Relaxed structures: amorphous Al66B24Si10 oxide

A learned potential made each cell by melting and quenching, and DFT then relaxed it at 0 K.

A cell of the glass, with its volume free (Al26B10O62Si4), relaxed in r2SCAN+rVV10:
102
Lattice="10.4094 0 0 0 10.4094 0 0 0 10.4094" pbc="T T T"
O 2.819 0.456 0.187
O 5.756 9.787 0.556
O 2.613 3.243 0.691
O 0.351 0.954 0.903
Si 7.152 5.818 0.944
Al 3.405 7.396 0.946
O 8.784 10.323 0.925
O 1.11 5.44 0.997
O 7.043 7.501 1.026
Al 6.973 0.615 1.069
Al 9.954 6.156 1.166
Al 4.085 0.123 1.353
O 5.312 1.512 1.496
Al 1.883 1.801 1.468
O 8.531 5.301 1.582
B 9.9 0.198 1.718
O 5.89 5.446 1.818
O 3.357 6.013 1.935
Al 2.252 4.52 2.1
O 3.787 8.789 2.062
O 10.049 7.367 2.44
O 2.983 0.919 2.604
O 1.073 3.082 2.615
O 7.333 0.545 2.738
Si 5.294 2.598 2.736
O 4.114 3.726 2.723
O 6.745 3.175 2.934
Al 4.69 5.608 3.048
O 10.288 10.289 2.959
O 9.321 2.435 3.367
B 3.886 8.549 3.442
B 0.002 3.187 3.506
B 9.439 7.429 3.605
O 4.442 7.374 3.919
B 6.971 0.303 3.96
O 2.441 4.81 4.024
O 4.834 1.955 4.218
Al 7.851 2.813 4.198
O 9.08 8.688 4.23
B 9.861 9.874 4.193
Al 3.406 0.844 4.367
O 3.55 9.448 4.395
O 9.031 6.484 4.527
O 6.29 9.672 4.477
Al 3.739 3.647 4.635
O -0.001 4.106 4.58
O 5.12 4.898 4.687
O 7.354 1.243 5.017
O 2.46 2.231 5.01
O 10.217 0.074 5.329
O 7.816 4.182 5.362
Al 1.514 4.406 5.508
O 6.569 7.047 5.5
Al 5.023 7.875 5.597
Al 6.48 5.272 5.747
Al 9.318 5.116 5.81
Al 8.306 7.68 5.769
Al 6.654 10.383 6.105
O 0.609 5.832 6.219
O 3.667 0.649 6.411
O 3.153 4.232 6.361
O 10.35 8.108 6.561
O 7.976 9.243 6.56
O 5.248 9.351 6.663
Al 2.183 1.831 6.752
O 0.851 3.049 6.766
B 0.743 7.046 6.89
O 4.079 7.097 6.949
O 8.391 6.368 6.997
Al 10.359 9.852 6.977
B 4.1 9.971 7.093
O 5.705 4.825 7.337
Al 3.988 5.381 7.361
O 1.338 0.339 7.543
O 9.336 4.377 7.74
O 6.864 0.641 7.835
O 1.604 7.13 7.926
O 6.896 2.97 8.18
Si 0.169 3.454 8.195
O 3.496 9.481 8.249
B 5.81 3.803 8.331
Al 7.838 9.553 8.26
O 2.767 2.146 8.443
Al 3.281 7.594 8.634
O 9.455 10.07 8.591
B 7.065 1.737 8.664
Al 8.589 5.754 8.669
Al 2.498 0.464 8.913
O 1.273 4.339 8.983
O 3.3 5.59 8.982
O 6.942 8.383 9.023
O 10.081 2.236 9.063
O 4.813 3.533 9.15
Al 3.039 3.665 9.434
Al 1.317 6.07 9.608
O 7.221 5.48 9.737
O 9.893 6.411 9.73
Al 9.482 0.901 9.922
O 7.574 1.413 9.921
O 4.653 7.639 10.065
O 2.18 7.625 10.162
Si 6.121 8.28 10.381

A cell of the glass, with its volume free (Al27B9O62Si4), relaxed in r2SCAN+rVV10:
102
Lattice="10.4178 0 0 0 10.4178 0 0 0 10.4178" pbc="T T T"
O 0.999 1.495 0.066
Al 4.219 4.657 0.18
O 6.025 4.746 0.246
Si 9.505 5.043 0.348
B 1.275 6.637 0.326
Al 10.014 10.26 0.347
O 6.05 8.108 0.525
Al 4.765 0.298 0.673
O 8.711 8.925 0.927
O 3.843 1.69 1.105
O 10.064 3.77 1.099
O 8.563 5.909 1.397
O 0.824 9.478 1.367
Al 0.467 2.354 1.483
O 1.712 6.292 1.577
Al 6.923 5.186 1.781
O 9.704 1.076 1.887
O 3.88 4.918 1.862
O 3.909 7.587 1.996
O 4.966 9.93 2.22
Al 8.283 7.756 2.335
Al 5.69 8.14 2.436
B 0.752 8.633 2.363
Si 3.088 6.196 2.466
O 6.924 3.673 2.605
O 6.625 6.684 2.584
O 10.119 7.748 2.7
O 1.729 2.573 2.755
Al 3.702 1.769 2.888
O 7.18 9.096 2.954
Al 3.512 9.125 3.096
B 9.482 0.706 3.185
O 5.566 1.814 3.316
O 1.779 8.632 3.302
Al 6.562 0.248 3.492
B 6.154 3.155 3.565
O 2.991 0.329 3.689
O 8.265 0.936 3.779
O 10.255 4.825 3.882
O 10.392 0.173 4.048
B 1.95 2.946 4.043
O 2.78 6.115 4.032
Al 10.151 6.554 4.012
O 4.82 8.468 4.116
O 3.283 2.952 4.38
O 8.485 7.058 4.378
Al 1.553 10.019 4.588
O 5.817 3.785 4.71
O 0.979 3.097 5.032
B 0.031 4.233 5.066
O 6.668 0.222 5.331
O 0.615 6.945 5.419
Al 8.605 0.439 5.575
Al 2.397 6.882 5.633
B 8.012 7.175 5.627
O 2.406 8.765 5.64
Al 4.505 3.349 5.732
Al 5.074 8.173 5.783
O 6.747 7.642 6.032
O 1.666 0.677 6.124
O 10.074 4.52 6.311
O 4.071 6.855 6.323
O 9.365 1.731 6.408
O 9.078 9.417 6.377
O 4.789 1.837 6.507
Si 5.703 0.559 6.597
Al 0.604 2.065 6.552
O 4.614 9.732 6.647
O 8.644 6.705 6.791
Al 2.816 9.976 6.844
Al 0.051 6.178 6.941
O 4.046 4.361 7.116
O 1.823 5.717 7.209
O 6.756 0.456 7.802
Al 4.69 6.006 7.758
Al 7.1 7.137 7.805
O 1.53 2.787 7.887
Al 2.477 4.292 7.954
O 6.412 5.455 7.958
O 0.297 7.623 8.007
Al 9.442 8.917 7.964
O 5.43 7.701 8.307
O 2.433 8.999 8.309
O 3.154 0.721 8.742
O 7.962 8.335 8.785
B 1.1 8.333 8.965
O 6.832 2.653 9.13
Si 7.251 1.146 9.192
Al 7.001 4.351 9.2
O 0.227 9.491 9.213
B 3.103 9.85 9.171
Al 2.236 2.091 9.446
O 8.628 4.773 9.455
O 4.006 6.086 9.515
O 8.666 0.525 9.63
O 3.054 3.689 9.621
Al 4.683 7.714 9.917
O 0.302 5.912 10.15
O 1.747 7.694 10.052
O 3.888 9.386 10.174
O 6.337 0.265 10.302
Al 7.374 9.093 10.28

A cell of the glass, with its volume free (Al26B10O62Si4), relaxed in r2SCAN+rVV10:
102
Lattice="10.182 0 0 0 10.182 0 0 0 10.182" pbc="T T T"
O 7.107 7.842 0.097
O 4.465 9.341 0.126
Al 6.144 4.012 0.294
O 1.876 8.262 0.348
B 3.66 2.909 0.459
Al 2.7 9.852 0.546
O 9.777 6.801 0.628
O 3.445 6.185 0.838
Al 8.853 0.578 0.876
Al 1.593 6.537 0.917
Al 9.34 5.111 0.988
O 0.978 4.845 1.142
Al 5.906 8.894 1.169
O 7.06 0.079 1.322
O 7.43 4.911 1.297
O 5.667 2.774 1.69
O 3.154 3.322 1.675
O 8.489 2.094 1.848
B 4.517 6.334 1.782
O 5.188 7.49 1.901
O 10.171 10.067 1.955
Al 6.845 1.594 2.248
O 2.548 0.338 2.261
Al 1.645 3.836 2.322
O 4.84 5.226 2.494
O 9.187 4.7 2.719
B 7.718 4.797 2.744
O 1.217 7.131 2.682
O 4.857 0.037 2.817
Al 0.023 8.498 2.791
B 3.707 0.779 2.869
O 0.73 2.51 2.869
Al 4.592 3.557 2.937
O 8.594 8.013 3.02
Al 0.723 0.818 3.372
Al 9.218 2.988 3.371
O 3.723 2.01 3.576
O 7.289 3.64 3.559
O 1.714 4.962 3.697
O 7.229 5.881 3.667
B 1.032 6.199 3.695
O 6.925 0.979 3.969
Si 7.619 7.408 4.081
O 9.228 1.273 4.207
O 6.26 8.283 4.24
O 0.55 9.325 4.28
Al 5.714 9.989 4.426
O 0.199 6.328 4.735
B 8 1.423 4.771
O 4.82 3.951 4.774
Al 6.517 4.704 4.953
O 1.759 1.034 5.051
O 9.699 3.557 5.135
Al 3.255 2.032 5.343
O 4.363 0.593 5.418
Al 0.826 4.732 5.447
O 2.874 6.588 5.576
O 7.937 7.337 5.741
Si 1.033 9.88 5.745
O 7.723 2.249 5.787
Al 4 5.241 5.849
O 2.379 3.835 5.867
O 5.609 6.048 5.867
B 3.04 7.862 5.961
Al 6.05 7.793 6.119
O 4.295 8.428 6.062
B 8.65 3.308 6.17
O 7.836 4.612 6.197
O 6.171 9.682 6.248
O 2.014 8.717 6.347
B 4.778 9.954 6.478
Al 8.758 6.067 6.734
O 0.049 0.199 6.886
O 3.53 2.321 7.121
O 0.193 5.381 7.059
B 2.822 3.597 7.325
O 9.176 3.036 7.464
O 3.677 4.768 7.57
O 4.26 0.005 7.797
O 5.979 7.85 7.993
O 1.842 3.325 8.323
O 0.175 8.155 8.342
O 8.173 6.555 8.412
Al 3.093 1.289 8.471
O 3.485 7.389 8.466
Al 0.706 4.628 8.585
Al 0.047 10.121 8.623
Al 4.574 8.708 8.681
Al 1.771 7.69 8.789
Si 8.678 2.882 8.984
O 1.839 0.148 9.083
Si 6.695 6.858 9.071
Al 3.767 5.582 9.244
O 1.735 5.932 9.233
O 7.141 3.033 9.395
O 5.714 5.652 9.443
O 9.47 1.56 9.533
O 9.464 4.233 9.599
Al 9.056 7.798 9.584
O 9.047 9.5 9.819
O 4.344 3.84 9.908
O 3.46 1.64 10.169
